Relaxed structures from a DFT study of the reaction O-H* + O-Si(SiCl3)Cl2* → (O)2Si(SiCl3)Cl* + HCl (later ligand exchange; following O-H* + Si2Cl6 → O-Si(SiCl3)Cl2* + HCl; the grafted Si is bonded to one O of the surface; SiCl3 = trichlorosilyl) on amorphous InGaZnO4 with 6.9 OH per nm²

They can include metastable forms and reference structures, such as a clean host or a free molecule. Learned potentials proposed many of the starting structures, and made any amorphous part.

A slab (Cl4Ga12H12In12O55Si2Zn12), relaxed in r2SCAN+rVV10 with the first 49 atoms held:
109
Lattice="10.829 0 0 0.3179 10.7511 0 0 0 27.5" pbc="T T F"
H 6.159 1.301 6.038
H 9.985 6.903 6
O 6.706 1.677 6.732
H 1.832 8.44 6.737
O 10.09 6.826 6.95
O 8.868 9.608 7.05
H 6.772 5.285 7.134
O 2.513 8.651 7.381
H 3.297 10.146 7.561
Zn 3.717 7.121 7.902
Zn 6.086 3.032 8.03
O 6.423 4.947 7.963
O 2.601 5.678 8.016
In 7.698 0.346 8.124
Zn 0.766 6.134 8.088
Ga 9.493 8.29 8.071
O 3.888 10.652 8.162
O 5.386 7.717 8.442
O 4.489 2.702 9.114
O 0.259 7.92 9.051
O 1.716 3.176 9.243
Zn 1.709 9.127 9.236
Ga 4.83 9.322 9.173
O 7.258 2.042 9.269
In 2.622 1.39 9.402
H 9.552 5.044 9.396
O 10.501 5.272 9.447
O 8.415 7.617 9.45
O 6.345 10.305 9.376
In 3.377 4.463 9.578
In 6.727 6.307 9.645
O 9.246 10.39 9.787
O 0.994 0.127 9.881
O 3.435 8.628 10.243
In 5.629 1.426 10.6
O 8.09 4.944 10.619
O 4.987 5.459 10.582
Ga 10.218 0.599 10.681
O 9.913 2.411 10.734
Zn 8.079 2.971 10.749
In 10.23 7.105 10.838
In 7.68 9.351 10.783
In 0.573 3.853 10.89
O 3.678 0.929 11.12
O 2.184 5.177 11.183
Zn 4.381 7.154 11.381
O 6.286 7.765 11.385
O 6.467 2.804 11.964
Zn 2.419 8.978 11.968
O 0.564 8.507 11.879
O 6.605 0.085 11.975
O 1.532 2.359 12.12
O 10.399 5.541 12.212
Zn 5.669 4.565 12.283
Ga 8.674 4.988 12.431
O 8.764 8.322 12.438
O 9.96 0.349 12.521
Ga 2.892 1.192 12.863
O 3.304 7.314 12.908
Ga 7.113 7.546 13.082
Ga 10.273 9.341 13.072
O 8.919 3.327 13.211
O 7.178 5.72 13.22
In 2.298 5.426 13.271
O 3.041 10.109 13.324
In 10.751 2.181 13.457
In 6.515 1.234 13.619
O 4.224 4.545 13.604
O 4.442 1.633 13.891
O 6.002 8.541 14.153
Zn 4.082 8.603 14.171
O 1.638 1.352 14.457
O 0.962 4.052 14.548
Ga 4.723 3.234 14.763
O 1.293 6.593 14.792
O 10.776 9.643 14.818
O 6.593 2.936 15.002
Ga 8.392 3.352 15.005
O 7.361 0.026 15.151
H 1.834 7.292 15.226
Zn 1.859 10.32 15.171
O 9.706 2.086 15.427
O 8.39 7.872 15.425
Ga 7.037 9.13 15.563
O 9.119 4.893 15.652
O 2.813 8.696 15.693
Zn 9.189 0.303 15.762
Ga 0.24 5.342 15.765
In 1.539 2.56 16.112
Cl 4.772 6.186 16.188
Zn 10.336 8.421 16.223
O 3.639 3.149 16.288
Ga 8.566 6.401 16.538
H 3.156 8.69 16.594
H 3.726 3.928 16.853
O 1.386 0.676 17.01
O 10.367 6.691 16.959
O 6.107 8.751 17.11
O 1.018 4.293 17.191
O 9.944 10.01 17.355
H 0.621 0.444 17.553
Si 5.927 7.239 17.615
O 7.269 6.378 17.801
H 0.649 4.398 18.072
H 9.307 9.924 18.069
Cl 2.82 8.209 19.066
Si 4.515 7.115 19.463
Cl 3.94 5.165 19.744
Cl 5.332 7.804 21.198
